Relaxed surfaces of Sc2CuGa8 (P4/mmm)

Miller indices refer to the conventional cell with roughly a = 4.2 Å, c = 10.7 Å. A slab's termination, or an adsorbate's site, needn't be the most stable one. Unless it was free, the lattice is the bulk crystal's, which may come from another functional.

A (100) slab (3 Cu, 24 Ga and 6 Sc atoms), relaxed in r2SCAN with the first 11 atoms held:
33
Lattice="4.177 0 0 0 10.5461 0 0 0 25.3424" pbc="T T F"
Cu 0 0 11.627
Ga 2.088 1.35 11.627
Sc 0 3.306 11.627
Ga 2.088 5.273 11.627
Sc 0 7.24 11.627
Ga 2.088 9.196 11.627
Ga 0 1.35 13.715
Ga 2.088 3.234 13.715
Ga 0 5.273 13.715
Ga 2.088 7.312 13.715
Ga 0 9.196 13.715
Ga 2.088 1.345 7.184
Ga 2.088 9.201 7.184
Cu 0 0 7.458
Sc 0 3.258 7.523
Ga 2.088 5.273 7.522
Sc 0 7.288 7.523
Ga 0 1.344 9.499
Ga 2.088 3.213 9.51
Ga 0 5.273 9.531
Ga 2.088 7.333 9.51
Ga 0 9.202 9.499
Sc 0 3.29 15.722
Sc 0 7.256 15.722
Cu 0 0 15.793
Ga 2.088 1.355 15.928
Ga 2.088 9.191 15.928
Ga 2.088 5.273 16.01
Ga 2.088 3.12 18.018
Ga 0 5.273 17.998
Ga 2.088 7.427 18.018
Ga 0 1.343 18.112
Ga 0 9.204 18.112
